Relaxed point defects in Sc2Si2O7 (Fd-3m)

Each is one defect in a periodic cell, named by the atoms that it adds and removes. Nearby atoms may have rearranged, and its site needn't be the most stable one. Unless it was free, the lattice is the bulk crystal's, which may come from another functional.

One interstitial Ar atom (ArO56Sc16Si16), loosely relaxed in r2SCAN:
89
Lattice="0 9.2863 0 -9.2863 0 0 0 0 9.2863" pbc="T T T"
Si -2.35 2.343 0.029
Si -6.942 6.934 0.03
Sc -6.917 2.367 0.138
O -1.2 3.559 0.659
O -5.727 8.086 0.665
O -3.204 6.081 0.883
O -0.581 5.87 1.092
O -3.414 8.705 1.093
O -5.346 1.092 1.177
O -8.12 1.163 1.215
O -1.601 1.206 1.171
O -3.519 2.889 1.202
O -8.195 3.937 1.176
O -6.402 5.761 1.199
O -8.08 7.682 1.172
O -1.11 8.175 1.59
O -6.047 3.237 1.798
Ar -4.448 4.841 2.128
Sc -2.053 4.819 2.134
Sc -4.456 7.234 2.142
Si -2.278 0.028 2.305
Si -9.259 7.005 2.305
Si -4.697 2.192 2.377
Sc -0.032 2.274 2.392
Si -7.095 4.587 2.376
Sc -7.007 9.247 2.386
O -3.497 1.092 3.025
O -8.196 5.786 3.024
O -1.244 3.515 3.445
O -1.201 6.299 3.405
O -5.767 8.041 3.448
O -2.982 8.086 3.405
O -1.162 0.685 3.485
O -5.862 1.499 3.542
O -7.787 3.421 3.541
O -8.599 8.12 3.486
O -4.12 3.238 3.727
O -6.05 5.165 3.728
O -8.161 1.123 4
O -3.526 5.767 4.08
Sc -2.459 2.368 4.596
Sc -6.919 6.826 4.595
Si -2.352 6.934 4.621
Si -7.012 2.273 4.69
Sc -0.039 4.58 4.683
Sc -4.714 9.252 4.691
Si -0.022 9.262 4.663
Si -4.699 4.589 4.773
O -1.178 8.106 5.28
O -5.863 3.422 5.465
O -6.321 1.123 5.84
O -0.706 1.136 5.826
O -3.536 1.165 5.8
O -8.161 2.964 5.84
O -8.123 5.748 5.799
O -1.603 5.792 5.757
O -3.493 7.685 5.759
O -8.149 8.578 5.828
O -3.499 3.939 5.873
O -5.349 5.787 5.874
O -1.165 3.477 6.277
O -5.808 8.123 6.279
Sc -2.285 0.066 6.893
Si -2.28 4.657 6.935
Sc -9.215 7 6.899
Si -4.628 7.007 6.937
Sc -4.707 2.278 7.002
Si -0.023 2.3 6.986
Sc -7.011 4.571 6.997
Si -6.986 9.264 6.988
O -3.415 5.871 7.545
O -8.15 1.136 7.671
O -1.015 8.27 7.98
O -5.808 0.687 8.13
O -1.18 1.682 8.142
O -8.6 3.478 8.127
O -1.111 5.373 8.074
O -7.603 8.107 8.144
O -3.913 8.176 8.076
O -5.769 3.518 8.209
O -2.986 3.559 8.164
O -5.726 6.304 8.166
O -3.494 1.207 8.568
O -8.08 5.792 8.565
Sc -4.464 4.826 9.019
Sc -2.153 7.133 9.109
Si -4.627 0.028 9.245
Si -9.257 4.657 9.243
Sc -9.219 0.068 9.252

One interstitial Ar atom (ArO56Sc16Si16, charge +2), loosely relaxed in r2SCAN:
89
Lattice="0 9.2863 0 -9.2863 0 0 0 0 9.2863" pbc="T T T"
Si -0.003 4.674 0.015
Sc -2.362 7.102 0.036
Sc -6.93 2.369 0.065
O -5.863 8.185 0.587
O -1.131 3.527 0.68
O -1.601 1.213 1.134
O -5.221 1.316 1.07
O -3.381 3.187 1.054
O -8.165 7.618 1.128
O -3.441 8.671 1.115
O -8.086 1.159 1.219
O -8.109 3.988 1.207
O -3.477 5.848 1.151
O -0.68 5.829 1.18
O -6.28 5.858 1.196
O -1.166 8.154 1.635
O -5.783 3.507 1.67
Si -4.412 2.502 2.087
Sc -7.099 9 2.123
Sc -2.196 4.727 2.24
Si -2.294 0.055 2.303
Si -6.984 4.675 2.349
Si -0.029 6.987 2.337
Sc -9.261 2.326 2.397
Sc -4.69 6.801 2.365
O -5.074 8.755 2.748
O -3.396 1.316 2.895
O -8.137 5.849 3.048
O -1.158 0.733 3.489
Ar -5.837 1.579 3.512
O -3.995 3.508 3.457
O -1.184 3.52 3.481
O -5.836 5.337 3.51
O -1.171 6.291 3.487
O -8.639 8.183 3.456
O -2.913 8.185 3.537
O -7.673 3.511 3.55
O -5.995 8.108 3.669
O -3.522 5.858 3.955
O -8.213 1.289 4.088
Sc -2.389 2.369 4.604
Si -2.294 6.981 4.645
Si -0.026 0.038 4.676
Si -4.676 4.675 4.658
Sc -0.136 4.708 4.705
Sc -7.08 6.901 4.752
Sc -4.45 8.999 4.774
Si -7.232 2.493 4.905
O -5.877 3.511 5.346
O -1.143 8.129 5.357
O -3.545 1.159 5.76
O -3.533 3.989 5.783
O -5.375 5.85 5.812
O -1.667 5.81 5.789
O -3.455 7.618 5.838
O -8.126 8.619 5.8
O -0.727 1.186 5.853
O -6.414 1.289 5.886
O -8.262 3.17 5.936
O -8.202 5.803 5.878
O -1.23 3.502 6.295
O -5.782 8.184 6.313
Sc -4.723 2.326 6.935
Si -7.002 0.039 6.987
Sc -2.297 0.123 7
Si -0.063 2.369 7.024
Si -2.341 4.674 6.964
Si -4.663 6.988 6.989
Sc -0.047 7.022 7.008
Sc -7.029 4.707 7.096
O -3.506 5.829 7.64
O -8.179 1.185 7.686
O -5.815 0.734 8.118
O -1.175 1.682 8.134
O -5.807 3.519 8.146
O -3.007 3.526 8.091
O -1.161 5.382 8.121
O -5.814 6.291 8.132
O -7.684 8.129 8.103
O -3.961 8.154 8.127
O -1.182 8.208 8.143
O -8.621 3.502 8.191
O -3.46 1.213 8.562
O -8.114 5.809 8.628
Si -2.283 2.385 9.244
Sc -4.566 4.727 9.156
Si -4.629 0.054 9.254
Sc -0.038 0.123 9.258
Si -6.971 6.981 9.254

One interstitial Ar atom (ArO56Sc16Si16, charge +1, atomic moments summing to 1 μB), loosely relaxed in r2SCAN:
89
Lattice="0 9.2863 0 -9.2863 0 0 0 0 9.2863" pbc="T T T"
Si -2.347 2.338 0.024
Si -6.946 6.938 0.025
Sc -6.934 2.352 0.093
O -1.198 3.554 0.66
O -5.732 8.087 0.665
O -3.239 6.048 0.916
O -0.582 5.863 1.099
O -3.422 8.704 1.101
O -5.355 1.095 1.174
O -8.117 1.167 1.204
O -1.604 1.202 1.173
O -3.522 2.884 1.202
O -8.19 3.93 1.173
O -6.402 5.759 1.199
O -8.083 7.679 1.174
O -1.119 8.165 1.591
O -6.011 3.273 1.791
Ar -4.438 4.845 2.125
Sc -2.021 4.804 2.153
Sc -4.475 7.265 2.161
Si -2.278 0.028 2.311
Si -9.258 7.006 2.31
Si -4.689 2.177 2.364
Sc -0.027 2.266 2.386
Si -7.108 4.595 2.365
Sc -7.016 9.252 2.381
O -3.495 1.098 3.033
O -8.189 5.789 3.031
O -1.198 6.299 3.41
O -2.983 8.089 3.41
O -1.162 0.684 3.488
O -5.855 1.519 3.537
O -7.767 3.428 3.536
O -1.228 3.507 3.455
O -8.601 8.121 3.489
O -5.777 8.058 3.457
O -4.114 3.277 3.688
O -6.012 5.172 3.689
O -8.158 1.126 3.994
O -3.526 5.766 4.085
Sc -2.408 2.349 4.613
Sc -6.936 6.874 4.611
Si -2.347 6.939 4.626
Si -7.009 2.277 4.687
Sc -0.033 4.584 4.694
Sc -4.71 9.257 4.699
Si -0.02 9.264 4.664
Si -4.689 4.6 4.789
O -1.177 8.108 5.289
O -5.857 3.428 5.444
O -6.316 1.127 5.837
O -0.708 1.139 5.824
O -3.525 1.17 5.795
O -8.159 2.97 5.837
O -8.118 5.76 5.794
O -1.606 5.79 5.761
O -3.495 7.682 5.763
O -8.146 8.577 5.825
O -3.497 3.931 5.867
O -5.358 5.791 5.869
O -1.164 3.475 6.278
O -5.81 8.123 6.28
Sc -2.291 0.057 6.901
Si -2.279 4.652 6.936
Sc -9.222 6.994 6.906
Si -4.634 7.007 6.937
Sc -4.703 2.268 6.997
Si -0.021 2.299 6.985
Sc -7.02 4.576 6.993
Si -6.986 9.265 6.986
O -3.423 5.863 7.546
O -8.148 1.138 7.672
O -1.039 8.247 8.003
O -5.811 0.684 8.128
O -1.178 1.674 8.141
O -8.602 3.475 8.126
O -1.12 5.373 8.083
O -7.611 8.108 8.142
O -3.913 8.165 8.085
O -5.779 3.508 8.191
O -2.986 3.553 8.161
O -5.731 6.302 8.163
O -3.496 1.202 8.571
O -8.083 5.79 8.569
Sc -4.483 4.806 8.988
Sc -2.166 7.119 9.126
Si -4.633 0.027 9.243
Si -9.258 4.652 9.242
Sc -9.228 0.062 9.256
